Relaxed structures: P63/mmc Pt2Si3(10-10) on Pnma Sb2S3(100)

3 cells of Pt2Si3(10-10) on 3 of Sb2S3(100), with [1-210] along [001]; the film is strained by −4.0% and −4.2% in the plane and +5.5% along its normal. The learned potential PET-MAD placed the film on the substrate, for up to three pairs of terminations. DFT then relaxed up to 6 Å on each side of the interface, with the rest of the substrate held and the rest of the film rigid, and the same atoms of each slab alone.

The interface (48 Pt, 72 S, 48 Sb and 72 Si atoms), relaxed in r2SCAN+rVV10:
240
Lattice="0 11.2201 0 -11.5166 0 0 0 0 50.4" pbc="T T F"
S -10.566 2.081 6.65
S -6.727 2.081 6.65
S -2.888 2.081 6.65
Sb -8.645 0.428 7.34
Sb -4.806 0.428 7.34
Sb -0.967 0.428 7.34
S -8.645 4.945 7.391
S -4.807 4.945 7.391
S -0.968 4.945 7.391
S -10.561 9.772 8.467
S -6.722 9.772 8.467
S -2.883 9.772 8.467
Sb -10.565 3.829 8.578
Sb -6.726 3.829 8.578
Sb -2.887 3.829 8.578
Sb -8.642 7.598 9.328
Sb -4.803 7.598 9.328
Sb -0.964 7.598 9.328
S -8.642 1.307 9.61
S -4.803 1.307 9.61
S -0.964 1.307 9.61
S -10.562 6.249 10.362
S -6.724 6.249 10.362
S -2.885 6.249 10.362
Sb -10.568 10.801 10.703
Sb -6.729 10.801 10.703
Sb -2.89 10.801 10.703
S -8.643 9.023 11.379
S -4.805 9.023 11.379
S -0.966 9.023 11.379
S -10.557 3.47 12.381
S -6.718 3.47 12.381
S -2.879 3.47 12.381
Sb -8.637 5.224 13.033
Sb -4.799 5.224 13.033
Sb -0.96 5.224 13.033
S -8.637 0.681 13.305
S -4.799 0.681 13.305
S -0.96 0.681 13.305
S -10.557 6.979 14.153
S -6.718 6.979 14.153
S -2.879 6.979 14.153
Sb -10.557 1.948 14.398
Sb -6.718 1.948 14.398
Sb -2.879 1.948 14.398
Sb -8.637 9.272 15.054
Sb -4.799 9.272 15.054
Sb -0.96 9.272 15.054
S -8.637 4.241 15.299
S -4.799 4.241 15.299
S -0.96 4.241 15.299
S -10.557 10.539 16.147
S -6.718 10.539 16.147
S -2.879 10.539 16.147
Sb -10.557 5.997 16.419
Sb -6.718 5.997 16.419
Sb -2.879 5.997 16.419
S -8.637 7.751 17.071
S -4.799 7.751 17.071
S -0.96 7.751 17.071
S -10.557 2.14 18.102
S -6.718 2.14 18.102
S -2.879 2.14 18.102
Sb -8.637 0.387 18.755
Sb -4.799 0.387 18.755
Sb -0.96 0.387 18.755
S -8.637 4.929 19.026
S -4.799 4.929 19.026
S -0.96 4.929 19.026
S -10.557 9.851 19.875
S -6.718 9.851 19.875
S -2.879 9.851 19.875
Sb -10.557 3.662 20.12
Sb -6.718 3.662 20.12
Sb -2.879 3.662 20.12
Sb -8.637 7.558 20.776
Sb -4.799 7.558 20.776
Sb -0.96 7.558 20.776
S -8.637 1.369 21.02
S -4.799 1.369 21.02
S -0.96 1.369 21.02
S -10.557 6.291 21.869
S -6.718 6.291 21.869
S -2.879 6.291 21.869
Sb -10.557 10.834 22.141
Sb -6.718 10.834 22.141
Sb -2.879 10.834 22.141
S -8.637 9.08 22.793
S -4.799 9.08 22.793
S -0.96 9.08 22.793
S -2.973 3.314 23.802
S -6.75 3.334 23.862
S -10.493 3.534 23.889
Sb -4.882 4.955 24.418
Sb -8.769 5.391 24.495
Sb -1.036 5.618 24.672
S -8.681 0.648 24.924
S -4.839 0.57 24.887
S -0.888 0.679 24.867
S -10.574 6.964 25.467
S -6.673 6.93 25.616
S -2.706 7.248 25.791
Sb -2.817 1.984 25.86
Sb -10.697 2.167 25.908
Sb -6.679 2.088 26.036
Sb -4.807 9.649 26.346
Sb -8.58 9.804 26.422
S -4.829 4.024 26.706
S -1.056 4.16 26.747
Sb -1.2 8.993 26.711
S -8.577 4.241 26.806
S -2.935 10.514 27.69
Sb -6.695 5.809 27.769
S -6.657 10.568 27.766
Sb -10.734 5.652 28.015
S -10.256 10.622 28.106
S -8.677 7.409 28.417
S -1.029 7.652 28.84
S -4.781 7.997 29.19
Sb -3.433 5.782 29.599
Si -8.473 2.998 29.801
Si -9.421 10.48 30.106
Pt -7.569 0.863 30.422
Si -5.184 1.088 30.432
Si -8.963 6.758 30.443
Si -1.149 4.411 30.488
Pt -10.284 4.498 30.49
Si -1.06 8.396 31.012
Si -1.083 1.264 31.071
Pt -10.181 1.417 31.147
Pt -7.535 8.954 31.117
Pt -7.642 4.935 31.222
Si -5.147 8.77 31.172
Si -5.232 4.83 31.31
Pt -10.192 8.553 31.483
Si -6.861 2.718 31.856
Pt -1.926 6.288 31.885
Si -11.108 6.361 31.896
Pt -4.507 2.673 32.084
Pt -1.761 10.405 32.233
Si -6.678 10.821 32.193
Pt -4.383 10.851 32.226
Si -6.818 6.943 32.292
Si -10.964 10.672 32.278
Si -11.044 3.217 32.399
Pt -1.881 3.26 32.457
Pt -4.47 6.845 32.557
Si -2.817 1.189 33.393
Si -9.141 1.352 33.353
Si -8.853 5.072 33.397
Si -8.665 8.834 33.395
Si -3.261 8.798 33.448
Si -3.308 4.906 33.581
Pt -10.37 6.935 34.109
Pt -7.516 3.073 34.157
Si -1.207 6.842 34.171
Si -5.19 3.1 34.346
Pt -7.541 10.801 34.381
Si -1.024 10.543 34.503
Si -5.164 10.736 34.521
Pt -7.721 6.939 34.639
Pt -10.186 10.648 34.606
Si -1.041 3.242 34.687
Pt -10.163 3.272 34.657
Si -5.361 6.915 34.727
Pt -1.837 1.219 35.714
Si -6.907 4.902 35.717
Si -11.012 5.245 35.744
Pt -1.83 8.643 35.681
Si -10.987 8.671 35.733
Si -11.005 1.327 35.801
Si -6.824 1.387 35.785
Pt -4.527 4.942 35.784
Pt -1.871 5.179 35.81
Pt -4.469 8.844 35.829
Si -6.846 8.908 35.769
Pt -4.461 1.397 35.852
Si -8.955 3.195 36.789
Si -8.955 6.935 36.789
Si -8.955 10.675 36.789
Si -3.193 3.196 37.057
Si -3.193 6.936 37.057
Si -3.193 10.676 37.057
Pt -10.266 1.35 38.062
Pt -7.631 1.301 38.059
Si -5.266 1.339 38.067
Si -1.115 1.312 38.064
Pt -7.631 5.041 38.059
Pt -10.266 5.09 38.062
Si -5.266 5.08 38.067
Si -1.115 5.052 38.064
Pt -10.266 8.83 38.062
Pt -7.631 8.781 38.059
Si -5.266 8.819 38.067
Si -1.115 8.792 38.064
Si -11.029 3.211 39.331
Si -6.871 3.18 39.328
Si -6.871 6.92 39.328
Si -11.029 6.951 39.331
Si -11.029 10.691 39.331
Si -6.871 10.66 39.328
Pt -4.508 3.209 39.359
Pt -1.878 3.182 39.353
Pt -4.508 6.949 39.359
Pt -1.878 6.922 39.353
Pt -4.508 10.689 39.359
Pt -1.878 10.662 39.353
Si -8.957 1.323 40.349
Si -8.957 5.062 40.349
Si -8.957 8.803 40.349
Si -3.194 1.327 40.624
Si -3.194 5.067 40.624
Si -3.194 8.807 40.624
Pt -10.272 3.196 41.569
Pt -7.638 3.188 41.562
Si -5.278 3.192 41.627
Si -1.113 3.194 41.622
Pt -10.272 6.936 41.569
Pt -7.638 6.928 41.562
Si -5.278 6.933 41.627
Si -1.113 6.934 41.622
Pt -10.272 10.676 41.569
Pt -7.638 10.668 41.562
Si -5.278 10.672 41.627
Si -1.113 10.674 41.622
Si -11.039 1.326 42.81
Si -6.87 1.322 42.799
Si -11.039 5.066 42.81
Si -6.87 5.062 42.799
Si -11.039 8.806 42.81
Si -6.87 8.802 42.799
Pt -4.539 1.319 42.925
Pt -1.855 1.324 42.918
Pt -4.539 5.06 42.925
Pt -1.855 5.064 42.918
Pt -4.539 8.8 42.925
Pt -1.855 8.804 42.918
Si -3.198 3.192 43.755
Si -3.198 6.932 43.755
Si -3.198 10.672 43.755

The strained slab of P63/mmc Pt2Si3(10-10) alone (48 Pt and 72 Si atoms), relaxed in r2SCAN+rVV10:
120
Lattice="0 11.2201 0 -11.5166 0 0 0 0 26.88" pbc="T T F"
Si -9.051 3.149 6.662
Si -8.766 6.893 6.665
Si -8.768 10.626 6.668
Pt -10.239 8.758 7.112
Pt -7.462 4.942 7.232
Si -1.032 8.756 7.224
Pt -7.465 1.355 7.267
Si -5.142 1.318 7.407
Si -5.142 4.991 7.38
Si -0.978 1.223 7.635
Si -0.973 5.072 7.637
Pt -10.117 1.238 7.718
Pt -10.11 5.064 7.723
Si -5.274 8.76 7.702
Pt -7.637 8.759 7.814
Si -6.715 3.16 8.641
Si -6.789 6.717 8.707
Si -10.986 7.068 8.666
Si -10.988 10.452 8.661
Pt -1.823 10.465 8.745
Si -6.785 10.792 8.72
Si -10.969 3.151 8.835
Pt -4.378 3.165 8.772
Pt -4.439 6.798 8.835
Pt -1.821 7.046 8.752
Pt -4.437 10.72 8.843
Pt -1.777 3.145 8.855
Si -8.899 1.292 9.825
Si -8.919 5.016 9.839
Si -8.871 8.765 9.868
Si -3.018 1.254 9.959
Si -3.006 5.05 9.96
Si -3.307 8.757 9.99
Pt -7.531 3.152 10.897
Si -5.18 3.164 10.992
Pt -7.604 6.82 11.017
Si -5.257 6.881 11.038
Si -1.067 6.906 10.989
Pt -10.238 6.973 10.993
Pt -10.241 10.567 10.984
Si -1.071 10.605 10.982
Pt -7.607 10.694 11.027
Si -5.26 10.663 11.044
Si -0.988 3.141 11.069
Pt -10.155 3.156 11.127
Si -10.969 1.221 12.291
Si -6.785 1.338 12.297
Pt -4.427 1.294 12.304
Pt -1.812 1.263 12.267
Si -6.782 4.966 12.298
Pt -4.425 5.04 12.304
Pt -1.81 5.016 12.267
Si -10.968 5.09 12.29
Si -11.04 8.771 12.332
Si -6.849 8.756 12.261
Pt -4.487 8.774 12.283
Pt -1.871 8.753 12.284
Si -8.902 3.153 13.292
Si -8.902 6.893 13.292
Si -8.902 10.633 13.292
Si -3.14 3.154 13.559
Si -3.14 6.894 13.559
Si -3.14 10.634 13.559
Pt -10.213 1.308 14.565
Pt -7.578 1.259 14.562
Si -5.212 1.297 14.569
Si -1.061 1.27 14.566
Pt -10.213 5.048 14.565
Pt -7.578 4.999 14.562
Si -5.212 5.037 14.569
Si -1.061 5.01 14.566
Pt -7.578 8.739 14.562
Pt -10.213 8.788 14.565
Si -5.212 8.777 14.569
Si -1.061 8.75 14.566
Si -6.817 3.138 15.83
Si -10.976 3.169 15.833
Si -10.976 6.909 15.833
Si -6.817 6.878 15.83
Si -10.976 10.649 15.833
Si -6.817 10.618 15.83
Pt -1.825 3.14 15.855
Pt -4.454 3.166 15.861
Pt -4.454 6.906 15.861
Pt -1.825 6.88 15.855
Pt -4.454 10.646 15.861
Pt -1.825 10.62 15.855
Si -8.904 1.28 16.851
Si -8.904 5.02 16.851
Si -8.904 8.76 16.851
Si -3.14 1.285 17.126
Si -3.14 5.025 17.126
Si -3.14 8.765 17.126
Pt -7.585 3.146 18.064
Pt -10.218 3.154 18.072
Si -5.225 3.15 18.129
Si -1.06 3.151 18.124
Pt -10.218 6.894 18.072
Pt -7.585 6.886 18.064
Si -5.225 6.89 18.129
Si -1.06 6.891 18.124
Pt -10.218 10.634 18.072
Pt -7.585 10.626 18.064
Si -5.225 10.63 18.129
Si -1.06 10.632 18.124
Si -10.985 1.284 19.312
Si -6.817 1.28 19.301
Si -10.985 5.024 19.312
Si -6.817 5.02 19.301
Si -10.985 8.764 19.312
Si -6.817 8.76 19.301
Pt -4.486 1.277 19.427
Pt -1.801 1.281 19.42
Pt -4.486 5.017 19.427
Pt -1.801 5.021 19.42
Pt -4.486 8.757 19.427
Pt -1.801 8.761 19.42
Si -3.144 3.15 20.258
Si -3.144 6.89 20.258
Si -3.144 10.63 20.258
